Relaxed structures from a DFT study of interstitial B at the 1/2⟨110⟩ edge dislocation in Al (Fm-3m)

They can include metastable forms and reference structures, such as a clean host or a free molecule. Learned potentials proposed many of the starting structures, and made any amorphous part.

The defect in the perfect supercell (Al288B), relaxed in PBEsol with the first 44 atoms held:
289
Lattice="22.7141 0 0 11.357 20.8642 0 0 0 9.8355" pbc="T T T"
Al 14.196 6.955 0
Al 17.036 6.955 0
Al 25.553 13.91 0
Al 28.393 13.91 0
Al 15.616 2.318 0.82
Al 9.937 9.273 0.82
Al 21.294 9.273 0.82
Al 26.973 16.228 0.82
Al 14.196 4.637 1.639
Al 17.036 4.637 1.639
Al 25.553 11.591 1.639
Al 28.393 11.591 1.639
Al 15.616 0 2.459
Al 12.777 6.955 2.459
Al 15.616 6.955 2.459
Al 18.455 6.955 2.459
Al 26.973 13.91 2.459
Al 15.616 4.637 4.098
Al 7.098 11.591 4.098
Al 24.134 11.591 4.098
Al 26.973 11.591 4.098
Al 26.973 18.546 4.098
Al 14.196 6.955 4.918
Al 17.036 6.955 4.918
Al 25.553 13.91 4.918
Al 28.393 13.91 4.918
Al 15.616 2.318 5.737
Al 9.937 9.273 5.737
Al 21.294 9.273 5.737
Al 26.973 16.228 5.737
Al 14.196 4.637 6.557
Al 17.036 4.637 6.557
Al 25.553 11.591 6.557
Al 28.393 11.591 6.557
Al 15.616 0 7.377
Al 12.777 6.955 7.377
Al 15.616 6.955 7.377
Al 18.455 6.955 7.377
Al 26.973 13.91 7.377
Al 15.616 4.637 9.016
Al 7.098 11.591 9.016
Al 24.134 11.591 9.016
Al 26.973 11.591 9.016
Al 26.973 18.546 9.016
Al 11.375 0.002 -0.001
Al 14.2 0.002 0
Al 17.031 0.002 0
Al 19.858 0.003 -0.001
Al 11.357 6.957 0
Al 8.512 13.906 -0.001
Al 17.044 13.896 0
Al 19.884 13.897 -0.001
Al 22.718 13.908 0
Al 19.905 20.861 0.006
Al 34.041 20.861 0.005
Al 1.41 2.34 0.827
Al 7.109 2.339 0.829
Al 9.945 2.322 0.82
Al 12.78 2.32 0.819
Al 18.45 2.321 0.821
Al 21.286 2.322 0.821
Al 4.259 2.382 0.818
Al 7.098 9.276 0.817
Al 12.776 9.27 0.822
Al 15.616 9.271 0.821
Al 18.456 9.27 0.821
Al 24.133 9.275 0.819
Al 26.973 9.275 0.819
Al 9.93 16.224 0.819
Al 12.766 16.208 0.81
Al 15.615 16.163 0.822
Al 18.464 16.206 0.812
Al 21.303 16.225 0.819
Al 24.139 16.225 0.818
Al 29.809 16.226 0.82
B 15.617 19.704 0.819
Al 2.831 4.65 1.64
Al 8.526 4.65 1.642
Al 11.362 4.64 1.64
Al 19.871 4.639 1.639
Al 22.705 4.649 1.64
Al 5.687 4.651 1.641
Al 8.518 11.589 1.64
Al 11.356 11.586 1.641
Al 14.196 11.588 1.641
Al 17.036 11.588 1.641
Al 19.876 11.587 1.641
Al 22.715 11.591 1.641
Al 11.326 18.549 1.634
Al 19.905 18.549 1.634
Al 22.731 18.544 1.64
Al 25.557 18.544 1.639
Al 28.388 18.544 1.64
Al 31.214 18.544 1.64
Al 14.099 18.47 1.688
Al 17.132 18.47 1.688
Al 1.364 0.019 2.477
Al 7.157 0.024 2.479
Al 9.959 0 2.457
Al 12.786 0.001 2.462
Al 18.442 0 2.46
Al 21.272 0.001 2.456
Al 4.258 6.959 2.458
Al 7.1 6.965 2.46
Al 9.938 6.959 2.461
Al 21.29 6.958 2.459
Al 24.131 6.964 2.459
Al 9.936 13.909 2.459
Al 12.776 13.904 2.462
Al 15.614 13.896 2.47
Al 18.458 13.905 2.462
Al 21.295 13.907 2.46
Al 24.135 13.907 2.458
Al 29.812 13.907 2.459
Al 4.259 0.078 2.561
Al 2.823 2.34 3.277
Al 5.693 2.336 3.278
Al 8.531 2.335 3.281
Al 11.36 2.322 3.278
Al 14.2 2.319 3.279
Al 17.032 2.321 3.278
Al 19.87 2.322 3.28
Al 22.701 2.333 3.279
Al 5.677 9.277 3.279
Al 8.518 9.275 3.28
Al 11.358 9.273 3.28
Al 14.196 9.27 3.28
Al 17.037 9.269 3.279
Al 19.875 9.272 3.28
Al 22.712 9.274 3.28
Al 25.553 9.277 3.279
Al 11.356 16.226 3.273
Al 14.201 16.209 3.293
Al 17.031 16.212 3.294
Al 19.873 16.232 3.274
Al 22.717 16.226 3.276
Al 25.555 16.228 3.279
Al 28.388 16.227 3.278
Al 31.228 16.223 3.276
Al 4.258 4.649 4.092
Al 9.945 4.644 4.103
Al 12.781 4.638 4.099
Al 18.451 4.638 4.098
Al 21.285 4.642 4.103
Al 24.126 4.649 4.101
Al 7.106 4.651 4.1
Al 9.937 11.591 4.1
Al 12.775 11.589 4.1
Al 15.615 11.583 4.101
Al 18.456 11.587 4.103
Al 21.296 11.591 4.101
Al 12.758 18.546 4.107
Al 18.469 18.549 4.106
Al 21.308 18.544 4.093
Al 24.142 18.545 4.1
Al 29.805 18.544 4.099
Al 32.638 18.544 4.094
Al 15.617 18.526 4.153
Al 8.535 0.002 4.919
Al 11.365 0 4.917
Al 14.199 0 4.917
Al 17.03 0.002 4.919
Al 19.868 0.003 4.917
Al 22.696 0.004 4.918
Al 5.677 6.963 4.916
Al 8.52 6.958 4.918
Al 11.358 6.954 4.92
Al 19.872 6.957 4.92
Al 22.712 6.958 4.919
Al 25.553 6.962 4.917
Al 8.517 13.91 4.915
Al 11.354 13.906 4.916
Al 14.193 13.897 4.925
Al 17.036 13.899 4.928
Al 19.876 13.907 4.918
Al 22.716 13.909 4.916
Al 14.172 20.86 4.92
Al 17.059 20.858 4.921
Al 1.413 2.323 5.737
Al 4.259 2.324 5.719
Al 7.104 2.325 5.736
Al 9.941 2.322 5.74
Al 12.778 2.321 5.737
Al 18.451 2.32 5.738
Al 21.291 2.322 5.738
Al 7.096 9.273 5.737
Al 12.778 9.273 5.738
Al 15.617 9.271 5.74
Al 18.455 9.272 5.739
Al 24.133 9.274 5.736
Al 26.972 9.275 5.735
Al 9.934 16.224 5.735
Al 12.77 16.222 5.739
Al 18.462 16.223 5.739
Al 21.298 16.224 5.736
Al 24.138 16.226 5.737
Al 29.81 16.226 5.738
Al 15.615 16.222 5.756
Al 2.839 4.647 6.547
Al 5.682 4.649 6.55
Al 8.521 4.64 6.559
Al 11.358 4.636 6.56
Al 19.873 4.638 6.559
Al 22.712 4.639 6.557
Al 8.516 11.592 6.555
Al 11.355 11.588 6.556
Al 14.197 11.583 6.559
Al 17.036 11.584 6.558
Al 19.877 11.588 6.556
Al 22.716 11.589 6.555
Al 11.34 18.545 6.556
Al 19.893 18.542 6.557
Al 22.721 18.544 6.557
Al 25.559 18.545 6.556
Al 28.39 18.546 6.557
Al 31.224 18.546 6.557
Al 14.172 18.552 6.553
Al 17.06 18.55 6.555
Al 4.257 0.02 7.322
Al 7.117 0 7.367
Al 9.951 0.002 7.381
Al 12.784 0.002 7.375
Al 18.447 0.001 7.375
Al 21.28 0.002 7.382
Al 4.26 6.963 7.374
Al 7.1 6.957 7.375
Al 9.938 6.955 7.375
Al 21.293 6.955 7.374
Al 24.132 6.959 7.372
Al 9.93 13.902 7.372
Al 12.769 13.895 7.374
Al 15.616 13.897 7.383
Al 18.463 13.897 7.374
Al 21.304 13.904 7.372
Al 24.138 13.908 7.377
Al 29.808 13.908 7.376
Al 12.763 20.862 7.368
Al 2.844 2.334 8.181
Al 5.674 2.337 8.181
Al 8.518 2.32 8.202
Al 11.361 2.323 8.199
Al 14.201 2.32 8.197
Al 17.034 2.319 8.195
Al 19.871 2.321 8.199
Al 22.716 2.314 8.2
Al 5.679 9.276 8.195
Al 8.516 9.273 8.195
Al 11.356 9.271 8.195
Al 14.197 9.269 8.196
Al 17.036 9.269 8.196
Al 19.877 9.272 8.195
Al 22.714 9.274 8.194
Al 25.552 9.277 8.196
Al 11.344 16.211 8.194
Al 14.182 16.21 8.196
Al 17.052 16.207 8.198
Al 19.888 16.213 8.196
Al 22.719 16.224 8.195
Al 25.557 16.226 8.196
Al 28.389 16.227 8.196
Al 31.229 16.224 8.197
Al 15.615 18.468 8.912
Al 7.098 4.643 9.013
Al 9.939 4.638 9.015
Al 12.777 4.639 9.015
Al 18.454 4.639 9.016
Al 21.294 4.639 9.015
Al 24.131 4.641 9.013
Al 4.261 4.65 9.005
Al 9.936 11.587 9.014
Al 12.774 11.581 9.015
Al 15.617 11.587 9.017
Al 18.458 11.582 9.015
Al 21.298 11.588 9.016
Al 12.718 18.522 8.995
Al 18.511 18.527 8.998
Al 21.317 18.545 9.019
Al 24.147 18.546 9.015
Al 29.803 18.545 9.013
Al 32.63 18.546 9.018
Al 2.745 0.075 9.788
Al 5.776 0.077 9.786
Al 5.678 6.957 9.834
Al 8.519 6.96 9.834
Al 19.874 6.955 9.834
Al 22.713 6.96 9.833
Al 25.553 6.958 9.834
Al 11.349 13.896 9.833
Al 14.188 13.895 9.834
